Relaxed structures from a DFT study of an O vacancy near the interface of orthorhombic Hf0.5Zr0.5O2(100) on amorphous SiO2

They can include metastable forms and reference structures, such as a clean host or a free molecule. Learned potentials proposed many of the starting structures, and made any amorphous part.

A periodic cell (Hf25O173Si37Zr25), relaxed in HSE06:
260
Lattice="11.3069 0 0 0.0483 11.343 0 0 0 25.8547" pbc="T T T"
O 9.651 8.031 0.047
O 1.643 3.555 0.141
O 11.159 10.241 0.07
O 6.744 1.127 0.17
O 2.446 10.775 0.167
O 9.309 1.967 0.321
O 0.385 6.894 0.255
O 4.506 7.882 0.256
O 7.06 8.794 0.267
O 4.977 4.336 0.386
Zr 2.334 1.976 0.917
Zr 9.082 4.21 0.982
Hf 1.075 5.109 1.15
Zr 4.495 6.009 1.249
Hf 5.849 2.89 1.333
Zr 11.262 8.593 1.262
Zr 6.813 10.748 1.253
Hf 10.44 0.637 1.44
Hf 8.147 7.447 1.4
Hf 3.593 9.595 1.369
O 8.755 10.774 1.711
O 1.909 8.532 1.797
O 4.197 1.759 1.858
O 6.446 6.356 1.871
O 10.808 3.891 2.015
O 7.594 3.413 2.441
O 0.873 1.152 2.477
O 3.002 5.669 2.539
O 5.309 10.2 2.457
O 8.763 5.709 2.627
O 9.815 8.002 2.586
O 6.46 1.09 2.732
O 1.92 3.449 2.705
O 10.992 10.284 2.715
O 4.13 7.999 2.777
O 5.192 4.163 3.005
O 0.606 6.392 2.966
O 7.436 8.791 2.977
O 2.989 10.841 3.002
O 9.732 1.675 3.102
Zr 6.955 5.196 3.65
Zr 4.619 0.663 3.659
Zr 0.178 2.915 3.686
Zr 2.369 7.421 3.667
Zr 9.217 9.766 3.731
Hf 7.91 1.898 4.016
Hf 3.358 4.151 4.022
Hf 5.645 8.666 4.029
Hf 1.199 10.985 4.008
Hf 10.204 6.397 4.061
O 3.509 2.082 4.537
O 5.805 6.624 4.526
O 1.245 8.902 4.498
O 8.065 11.185 4.539
O 10.324 4.365 4.603
O 5.033 10.431 5.041
O 0.475 1.346 5.068
O 7.263 3.645 5.062
O 2.727 5.89 5.081
O 9.531 8.179 5.08
O 6.142 1.379 5.317
O 1.652 3.612 5.335
O 8.418 5.906 5.259
O 3.923 8.151 5.327
O 10.695 10.45 5.278
O 4.659 4.351 5.735
O 0.169 6.633 5.726
O 6.947 8.905 5.703
O 2.458 11.167 5.708
O 9.15 2.108 5.752
Zr 2.287 1.87 6.329
Zr 9.069 4.162 6.32
Zr 4.546 6.407 6.314
Zr 0.048 8.708 6.289
Zr 6.826 10.977 6.3
Hf 10.327 0.702 6.628
Hf 8.086 7.495 6.626
Hf 3.618 9.756 6.632
Hf 5.819 2.967 6.668
Hf 1.308 5.205 6.675
O 4.114 1.833 7.224
O 10.903 4.07 7.22
O 6.391 6.322 7.15
O 1.886 8.651 7.151
O 8.65 10.899 7.184
O 0.793 1.196 7.61
O 7.589 3.505 7.73
O 3.094 5.735 7.681
O 9.873 8.019 7.655
O 5.382 10.303 7.654
O 11.002 10.284 7.834
O 8.74 5.759 7.869
O 4.232 8.053 7.904
O 6.51 1.222 7.951
O 1.954 3.459 7.987
O 7.5 8.633 8.345
O 9.75 1.823 8.423
O 5.216 4.04 8.43
O 0.729 6.341 8.364
O 3.045 10.912 8.376
Zr 6.917 5.282 8.939
Zr 2.474 7.484 8.901
Zr 9.205 9.787 8.893
Zr 4.74 0.703 8.963
Zr 0.161 2.937 8.973
Hf 10.187 6.474 9.205
Hf 1.199 10.874 9.152
Hf 7.913 1.985 9.342
Hf 5.679 8.754 9.3
Hf 3.404 4.085 9.377
O 5.682 6.668 9.707
O 1.189 8.823 9.658
O 10.317 4.411 9.865
O 3.53 2.02 10.022
O 8.27 11.326 9.96
O 0.636 1.268 10.11
O 9.592 8.21 10.246
O 5.162 10.522 10.227
O 2.72 5.878 10.265
O 7.304 3.756 10.413
O 8.405 6.018 10.422
O 10.694 10.432 10.369
O 6.179 1.513 10.578
O 3.885 8.258 10.575
O 1.599 3.586 10.667
O 11.302 6.601 11.035
O 7.012 8.993 10.951
O 9.147 2.245 11.142
O 4.665 4.361 11.052
O 2.225 10.873 11.119
Zr 2.168 1.579 11.525
Zr 9.041 4.313 11.512
Zr 4.444 6.457 11.468
Zr 0.123 8.716 11.455
Zr 6.757 11.001 11.631
Hf 9.978 0.45 11.684
Hf 1.206 5.3 11.872
Hf 8.226 7.602 11.858
Hf 5.905 3.085 12.079
O 6.379 6.415 12.162
O 1.813 8.269 12.283
Hf 3.331 9.555 12.32
O 0.262 1.5 12.599
O 10.855 3.997 12.566
O 8.456 11.133 12.587
O 2.998 5.809 12.837
O 3.465 0.924 12.944
O 9.899 8.213 12.896
O 8.775 5.837 12.995
O 5.203 10.376 13.017
O 10.97 10.357 12.957
O 6.087 1.277 13.054
O 7.447 3.838 13.215
O 4.61 7.751 13.205
O 1.903 3.231 13.306
Si 0.282 2.865 13.442
O 4.529 3.388 13.546
Si 6.104 7.26 13.586
O 7.291 8.302 13.556
Si 4.827 0.48 13.711
O 0.809 5.825 13.809
Si 10.366 9.293 14.038
Si 7.808 5.175 14.141
O 2.744 9.837 14.208
Si 2.294 6.082 14.341
Si 3.188 3.462 14.398
O 6.486 6.034 14.62
O 0.346 8.726 14.813
O 11.077 2.585 14.897
O 2.913 4.84 15.181
O 2.561 7.399 15.2
Si 1.915 8.887 15.197
O 9.25 9.601 15.164
O 4.864 0.594 15.323
O 2.964 2.289 15.49
O 8.702 4.972 15.462
O 0.511 0.208 16.042
Si 11.185 1.671 16.228
Si 4.235 1.723 16.31
O 9.595 7.315 16.403
O 5.188 3.035 16.512
Si 9.277 8.894 16.638
O 9.659 1.411 16.67
Si 9.485 5.728 16.672
O 1.844 9.434 16.735
O 10.871 4.936 16.945
Si 0.631 10.392 17.202
O 0.663 2.585 17.302
O 7.662 2.941 17.258
O 7.856 9.064 17.444
O 10.518 9.606 17.419
Si 6.203 3.422 17.713
O 3.893 1.137 17.776
Si 8.843 2.067 17.891
Si 11.185 3.784 18.059
O 6.242 4.992 18.122
O 8.756 5.542 18.082
O 0.949 11.165 18.584
O 9.86 3.057 18.681
O 8.234 0.877 18.776
Si 7.159 8.826 18.919
O 5.787 2.495 18.971
Si 7.45 5.71 18.972
Si 4.405 1.691 19.218
O 0.767 4.378 19.232
O 5.554 8.994 19.243
O 7.339 7.274 19.279
O 1.54 6.853 19.792
O 3.384 2.736 19.898
O 7.921 9.85 19.911
Si 0.427 10.869 20.085
Si 8.607 11.303 20.059
O 10.179 11.163 20.224
O 4.691 0.517 20.261
O 0.642 9.301 20.328
O 7.641 4.969 20.385
Si 1.207 5.379 20.385
O 3.173 8.776 20.513
Si 1.692 8.167 20.732
Si 4.78 8.736 20.669
O 5.144 4.514 20.841
O 1.137 0.48 21.133
Si 3.741 3.768 21.101
O 2.533 4.823 21.122
O 8.03 0.728 21.352
O 5.152 7.35 21.411
Si 6.603 4.548 21.545
O 0.046 5.572 21.501
O 5.233 9.865 21.732
Si 4.743 0.062 21.818
O 7.078 3.12 22.093
O 1.269 7.748 22.251
O 3.314 0.163 22.516
Si 7.252 1.572 22.45
O 3.977 3 22.5
Si 1.787 0.66 22.592
O 5.829 0.866 22.688
O 6.54 5.639 22.747
Si 0.42 6.463 22.814
Si 5.386 6.771 22.905
O 1.69 2.176 23.14
O 4.062 6.109 23.535
O 1.102 10.989 23.643
O 1.431 5.644 23.725
O 10.411 6.771 23.698
O 8.141 1.507 23.806
Si 2.998 2.951 23.843
O 5.877 7.997 23.874
Si 2.881 5.245 24.297
O 3.476 1.999 25.059
Si 1.065 11.082 25.238
Si 7.939 1.981 25.309
Si 10.184 6.506 25.302
Si 5.645 8.701 25.295
O 7.432 3.47 25.657
O 10.642 4.898 25.659
O 5.156 10.208 25.676
O 0.574 1.19 25.803
O 2.823 5.81 25.836
O 8.591 5.967 25.842

A periodic cell (Hf50O347Si74Zr50, charge +2), relaxed in HSE06:
521
Lattice="11.3553 11.343 0 -11.2586 11.343 0 0 0 25.8547" pbc="T T T"
O 0.582 1.236 0.006
O -1.548 7.983 0.049
O 0.868 12.356 0.048
O -1.634 19.391 0.014
O 2.756 5.603 0.084
O 1.968 9.931 0.117
O 2.915 17.35 0.149
O -0.09 21.628 0.098
O -6.323 7.644 0.2
O -3.995 8.854 0.242
O -8.832 10.918 0.233
O -4.449 12.426 0.173
O 6.769 12.403 0.199
O -1.855 13.262 0.236
O 4.488 7.713 0.278
O 7.001 8.77 0.287
O 9.341 13.272 0.276
O -6.173 15.625 0.318
O 0.368 18.206 0.269
O 0.436 6.853 0.395
O 4.883 15.455 0.427
Hf -7.738 9.216 0.886
Zr -2.147 15.517 0.924
Hf 1.104 16.385 0.89
Zr -2.17 4.139 0.966
Zr 2.455 13.343 1.042
Zr 0.07 8.73 1.122
Zr -8.828 12.868 1.244
Zr -0.01 19.96 1.241
Hf 1.101 5.125 1.345
Zr 4.566 5.852 1.291
Zr -4.46 10.7 1.288
Zr 6.778 10.676 1.285
Hf -5.292 14.201 1.292
Zr 4.716 17.186 1.289
Hf -3.016 7.42 1.405
Hf 3.52 9.404 1.431
Hf -0.783 11.995 1.442
Hf 10.433 11.966 1.442
Hf 5.961 14.143 1.381
Hf -3.093 18.777 1.39
O 8.722 10.75 1.709
O -4.701 6.225 1.841
O -2.516 10.823 1.817
O 4.267 12.976 1.822
O -6.914 13.062 1.766
O -0.351 15.123 1.821
O -0.417 3.752 1.949
O -4.77 17.665 1.865
O 1.902 19.941 1.851
O 1.879 8.295 1.989
O -6.011 10.182 2.402
O -3.587 14.741 2.394
O 7.73 14.714 2.443
O 2.053 14.894 2.43
O 0.774 1.126 2.512
O 2.005 3.339 2.469
O 5.289 10.137 2.495
O 0.994 12.556 2.5
O 3.027 5.613 2.583
O -2.423 5.668 2.612
O -7.17 8.015 2.603
O -1.326 7.993 2.562
O -0.211 10.295 2.641
O -2.432 17.019 2.567
O -1.414 19.314 2.567
O -4.736 12.419 2.732
O 3.304 17.02 2.68
O -0.292 21.604 2.715
O 4.144 7.945 2.821
O 6.492 12.41 2.762
O -3.809 8.748 2.926
O 2.946 10.799 2.896
O -8.376 11.191 2.888
O -6.028 15.517 2.928
O 0.738 17.611 2.876
O 7.453 8.755 2.961
O 5.338 15.43 2.998
O -1.59 1.651 3.116
O 0.65 6.111 3.056
O -1.46 13.046 3.101
Zr -6.583 11.954 3.628
Zr 0.293 14.278 3.628
Zr -4.232 16.521 3.64
Zr 2.472 18.74 3.588
Zr 0.179 2.877 3.699
Zr -4.265 5.163 3.653
Zr -2.02 9.756 3.692
Zr 4.671 11.933 3.687
Zr 2.399 7.37 3.776
Zr 9.227 9.733 3.753
Hf -5.663 8.651 3.937
Hf 3.415 4.098 4.014
Hf 5.679 8.62 4.046
Hf -10.085 10.937 3.996
Hf 1.225 10.981 4.029
Hf -3.296 13.204 4.013
Hf 7.968 13.208 4.048
Hf 3.477 15.508 4.035
Hf -0.977 17.705 4.006
Hf -1.084 6.381 4.082
O -5.487 6.591 4.442
O 3.535 13.401 4.446
O 5.849 6.583 4.518
O 1.285 8.9 4.536
O -3.184 11.148 4.534
O 8.065 11.152 4.542
O -7.694 13.422 4.492
O -0.927 15.66 4.498
O 1.331 20.219 4.486
O -1.004 4.3 4.576
O -6.258 10.402 4.99
O 0.544 12.71 5.046
O -3.968 14.956 5.019
O 0.49 1.304 5.056
O 2.774 5.809 5.123
O -1.756 8.167 5.07
O 5.036 10.379 5.054
O 7.327 14.956 5.077
O 2.787 17.238 5.11
O -1.694 19.484 5.056
O 1.658 3.575 5.237
O -2.855 5.883 5.238
O -7.354 8.14 5.23
O -0.571 10.448 5.242
O 1.73 14.963 5.22
O -2.789 17.221 5.213
O 3.941 8.093 5.343
O -5.063 12.679 5.316
O 6.184 12.682 5.33
O -0.556 21.758 5.286
O -4.365 8.868 5.648
O 0.228 6.619 5.702
O 6.985 8.883 5.693
O -8.816 11.144 5.67
O 2.515 11.168 5.669
O -2.092 13.43 5.748
O -6.553 15.652 5.689
O 4.725 15.669 5.71
O 0.233 17.937 5.683
O 9.208 13.411 5.764
Zr -2.223 4.125 6.333
Zr 4.581 6.357 6.332
Zr 0.064 8.696 6.295
Zr -4.448 10.928 6.28
Zr 6.843 10.947 6.32
Zr -8.951 13.181 6.299
Zr 2.348 13.217 6.299
Zr -2.161 15.482 6.297
Zr 4.612 17.756 6.281
Zr 0.121 20.019 6.276
Hf -3.215 7.487 6.609
Hf -7.664 9.73 6.601
Hf 3.635 9.726 6.648
Hf -0.911 12.039 6.624
Hf 10.397 12.014 6.642
Hf -3.132 18.809 6.613
Hf 1.343 5.17 6.677
Hf -5.404 14.265 6.655
Hf 5.885 14.283 6.683
Hf 1.402 16.544 6.655
O -4.898 6.291 7.109
O -4.829 17.639 7.129
O 1.966 19.964 7.12
O -0.377 4.043 7.187
O 1.903 8.636 7.152
O -2.63 10.881 7.166
O 8.663 10.886 7.189
O -7.128 13.146 7.186
O 4.169 13.15 7.192
O -0.32 15.381 7.151
O 0.825 1.176 7.598
O -1.419 7.999 7.638
O -5.911 10.288 7.622
O 0.877 12.52 7.585
O -1.362 19.344 7.637
O 3.126 5.705 7.692
O 5.4 10.276 7.662
O -3.64 14.829 7.699
O 7.658 14.821 7.733
O 3.188 17.064 7.675
O -2.553 5.741 7.848
O -7.044 8.035 7.849
O -0.284 10.272 7.819
O -2.487 17.08 7.837
O -0.237 21.607 7.835
O 1.978 3.44 7.938
O 4.251 8.03 7.905
O 2.028 14.796 7.927
O -4.736 12.551 7.952
O 6.56 12.551 7.969
O 0.749 6.318 8.337
O -3.797 8.632 8.304
O 7.52 8.611 8.332
O -8.248 10.878 8.345
O 0.802 17.672 8.323
O -1.539 1.807 8.421
O 3.062 10.886 8.364
O -1.484 13.15 8.403
O -6.023 15.363 8.398
O 5.282 15.355 8.417
Zr -4.374 5.261 8.93
Zr 2.493 7.469 8.906
Zr -2.087 9.777 8.888
Zr 9.216 9.777 8.902
Zr -6.511 12.028 8.949
Zr 0.231 14.272 8.949
Zr -4.318 16.604 8.924
Zr 2.549 18.821 8.882
Zr 0.178 2.922 8.966
Zr 4.793 12.027 8.974
Hf -1.104 6.455 9.19
Hf -10.087 10.86 9.154
Hf 1.216 10.864 9.152
Hf -1.048 17.804 9.184
Hf -5.611 8.744 9.282
Hf 5.703 8.74 9.308
Hf -3.329 13.309 9.339
Hf 3.423 4.069 9.363
Hf 7.977 13.309 9.368
Hf 3.466 15.421 9.365
O 1.255 20.151 9.644
O 5.706 6.648 9.693
O -5.606 6.656 9.68
O 1.209 8.815 9.652
O -0.99 4.393 9.832
O -0.938 15.739 9.81
O -3.018 11.316 9.944
O 8.29 11.316 9.969
O -7.727 13.346 9.987
O 3.585 13.353 9.995
O 0.638 1.256 10.107
O 0.694 12.605 10.094
O -1.704 8.196 10.222
O -6.129 10.51 10.206
O 5.164 10.512 10.242
O 2.782 17.217 10.247
O -1.657 19.538 10.229
O 2.735 5.863 10.259
O -2.89 6.007 10.405
O -0.595 10.423 10.358
O -3.946 15.085 10.393
O 7.355 15.091 10.414
O -2.84 17.349 10.394
O -0.548 21.763 10.371
O -7.41 8.245 10.539
O 1.609 3.58 10.63
O 3.9 8.237 10.568
O -5.065 12.841 10.589
O 6.241 12.84 10.626
O 1.661 14.93 10.62
O -4.279 8.989 10.917
O 7.021 8.997 10.948
O 0.011 6.59 11.008
O -6.588 15.682 11.038
O 4.713 15.69 11.046
O 0.057 17.935 11.001
O -2.146 2.246 11.141
O -9.053 10.873 11.112
O 2.26 10.879 11.117
O -2.093 13.585 11.123
Zr 0.127 8.703 11.446
Zr 0.17 20.047 11.448
Zr -2.261 4.311 11.507
Zr 4.457 6.438 11.463
Zr -9.085 12.927 11.517
Zr 2.23 12.923 11.519
Zr -2.208 15.652 11.487
Zr 4.503 17.79 11.453
Zr -4.553 10.996 11.639
Zr 6.734 11.002 11.686
Hf -1.264 11.791 11.675
Hf 10.033 11.789 11.686
Hf -3.076 7.592 11.837
Hf -3.03 18.931 11.837
Hf 1.226 5.301 11.865
Hf 1.28 16.653 11.852
Hf -5.343 14.422 12.097
Hf 5.955 14.429 12.123
O -4.924 6.405 12.152
O 6.386 6.399 12.156
O 1.815 8.264 12.275
Hf -7.973 9.538 12.319
Hf 3.343 9.533 12.326
O 1.863 19.605 12.27
O -0.434 4.011 12.524
O -0.38 15.364 12.493
O 0.27 1.51 12.613
O -2.848 11.145 12.568
O 8.445 11.166 12.596
O 0.328 12.858 12.591
O 3.006 5.835 12.837
O 3.054 17.19 12.829
O -1.407 8.204 12.867
O -0.347 10.351 12.942
O -7.782 12.329 12.935
O -1.368 19.55 12.873
O -2.522 5.837 12.992
O -6.125 10.399 13.018
O 3.506 12.343 12.97
O -2.469 17.174 12.974
O -0.316 21.698 12.953
O 5.168 10.415 13.074
O -5.165 12.625 13.079
O 6.113 12.64 13.13
O -6.686 7.764 13.184
O 4.626 7.755 13.197
O -3.787 15.177 13.205
O 7.513 15.186 13.228
O 1.911 3.275 13.273
O 1.957 14.634 13.27
Si 0.292 2.894 13.428
Si 0.341 14.247 13.398
O -4.019 8.318 13.513
O 7.293 8.306 13.527
Si -5.194 7.264 13.57
Si 6.117 7.253 13.579
O -6.713 14.767 13.559
O 4.584 14.788 13.575
Si -6.445 11.848 13.723
O 0.81 5.851 13.79
Si 4.832 11.864 13.784
O 0.853 17.208 13.774
Si -0.968 9.288 14.017
Si -0.94 20.636 14.027
Si -3.419 16.513 14.136
Si -3.474 5.181 14.156
O -8.605 9.874 14.179
O 2.714 9.857 14.188
Si 2.287 6.121 14.339
Si 2.328 17.484 14.327
Si 3.186 3.5 14.388
Si 3.222 14.866 14.395
O -4.795 6.056 14.617
O -4.74 17.379 14.615
O 0.313 8.733 14.809
O -0.214 14.043 14.845
O 0.349 20.088 14.809
O -0.228 2.706 14.893
O -2.118 9.563 15.113
O 9.177 9.572 15.136
O 2.91 4.877 15.174
O 2.531 7.441 15.21
Si 1.878 8.93 15.196
O 2.947 16.248 15.172
O 2.574 18.804 15.196
Si 1.915 20.288 15.188
O -6.448 11.962 15.339
O 4.797 11.991 15.409
O -2.588 4.978 15.486
O -8.342 13.666 15.468
O 2.942 13.711 15.492
O -2.516 16.313 15.452
O 0.467 11.623 15.895
O -10.892 11.65 15.982
Si -0.133 13.094 16.15
Si -0.203 1.792 16.227
Si -7.101 13.086 16.323
Si 4.156 13.138 16.391
O -1.7 18.668 16.434
O -1.766 7.325 16.475
Si -2.091 8.913 16.613
O -1.67 12.852 16.561
O 9.604 12.954 16.637
O -6.15 14.392 16.556
O 5.155 14.412 16.591
Si -2.057 20.242 16.629
Si -1.88 5.739 16.747
O 1.779 9.555 16.706
Si -1.8 17.081 16.699
O 1.811 20.901 16.701
O -0.485 5 17.112
Si 0.532 10.51 17.103
O -0.404 16.339 17.051
Si 0.562 21.836 17.136
O 0.658 13.974 17.247
O 0.597 2.65 17.34
O -0.865 9.693 17.342
O -3.682 14.28 17.29
O -3.515 9.093 17.414
O -0.836 21.02 17.375
O 7.785 9.031 17.458
O 7.573 14.309 17.471
O -7.49 12.516 17.788
Si -2.46 13.41 17.841
Si -5.136 14.745 17.765
Si 6.101 14.812 17.838
O 3.706 12.679 17.889
Si 8.832 13.457 17.956
O -2.697 5.503 18.1
Si -0.118 15.115 18.09
O -2.603 16.86 18.06
Si -0.17 3.807 18.181
O -5.109 16.302 18.221
O 6.13 16.392 18.214
O 0.723 11.442 18.424
O -10.547 11.33 18.502
O -2.98 12.154 18.688
O -1.454 14.379 18.666
O -1.499 3.067 18.779
O 8.334 12.167 18.774
Si -4.219 8.839 18.877
Si 7.115 8.789 18.948
Si -3.973 5.737 19.02
O -5.546 13.779 18.999
Si -3.862 17.02 19.01
O 5.598 13.954 19.113
O -5.835 8.956 19.154
Si -6.935 12.99 19.244
O -3.979 7.31 19.289
O 5.516 8.951 19.309
O 0.749 15.578 19.346
O -3.953 18.585 19.33
O 0.704 4.329 19.412
Si 4.269 13.078 19.377
O 0.795 9.338 19.698
O 1.411 18.104 19.676
O 1.549 6.8 19.773
O 7.893 9.817 19.924
O -3.531 9.881 19.899
Si 0.367 10.872 19.893
O 0.668 20.567 19.882
Si -2.725 11.269 20.004
Si 0.408 22.142 19.97
Si 8.588 11.262 20.078
O -7.899 13.991 20.064
O -1.183 10.955 20.231
O -6.661 11.749 20.214
O 4.653 11.74 20.176
O -3.829 5.004 20.444
O -8.181 8.614 20.409
O 10.15 11.088 20.354
O 3.34 13.903 20.438
O -3.616 16.264 20.413
Si 1.223 16.672 20.398
Si 1.284 5.365 20.477
Si 1.603 8.236 20.508
Si 1.638 19.47 20.505
Si -6.577 8.665 20.585
O 3.134 8.745 20.584
Si 4.739 8.712 20.734
O -6.062 15.683 21.022
O 2.65 16.31 21.03
O 2.669 4.865 21.117
O -10.036 11.497 21.086
O 1.128 11.67 21.065
Si -7.51 15.038 21.244
O -6.077 7.316 21.339
O -3.187 12.139 21.258
O 8 12.057 21.332
O 5.129 15.618 21.255
O 5.097 7.319 21.483
Si 3.627 15.135 21.481
Si -4.581 15.847 21.632
O 0.301 5.603 21.743
O -6.168 9.782 21.682
Si 6.645 15.874 21.704
O 0.201 16.838 21.654
O 5.179 9.867 21.791
Si -6.535 11.335 21.774
Si 4.719 11.406 21.765
O 0.771 8.144 21.907
O 1.104 19.257 22.03
O -4.065 14.459 22.241
O 7.301 14.506 22.23
Si -3.969 12.871 22.422
Si 7.265 12.919 22.44
O 3.297 11.575 22.48
Si 1.722 11.874 22.537
O 5.747 12.379 22.547
O -7.91 11.48 22.586
Si -9.488 11.768 22.554
O -5.417 12.183 22.564
O -7.452 14.33 22.706
Si 0.456 6.826 22.799
O -4.639 17.005 22.772
Si 0.481 17.961 22.793
O -4.774 5.67 22.859
Si -5.797 6.926 22.887
O 1.491 1.935 23.035
Si 5.425 6.738 22.954
O 3.449 14.862 23.078
O 1.454 13.343 23.174
O 1.047 10.837 23.597
O 4.177 17.926 23.649
O 4.196 5.978 23.69
O -5.09 8.132 23.74
O -10.189 10.842 23.692
O -0.864 18.169 23.664
Si 2.601 2.838 23.805
O -0.831 6.766 23.758
O 1.761 6.845 23.765
O -3.103 12.675 23.784
O 8.087 12.7 23.825
O 1.65 17.537 23.822
O 2.011 4.328 23.896
O 5.86 7.994 23.903
Si 2.547 14.069 24.163
Si 2.729 5.702 24.313
Si 2.894 18.219 24.606
O 3.322 13.001 25.089
O 2.766 19.763 25.071
Si -5.356 8.654 25.224
Si 0.934 10.899 25.185
Si -1.103 17.865 25.25
Si -0.995 6.442 25.348
Si 5.572 8.628 25.34
Si -10.237 11.129 25.26
Si -3.25 13.232 25.261
Si 7.944 13.257 25.303
O -8.307 13.649 25.282
O 1.876 14.895 25.472
O -0.592 16.214 25.504
O -6.049 10.078 25.594
O -3.735 14.742 25.591
O -0.489 4.829 25.684
O 4.993 10.096 25.749
O 7.46 14.756 25.677
O -2.575 5.894 25.844
O -0.492 10.375 25.804
O -2.636 17.286 25.816
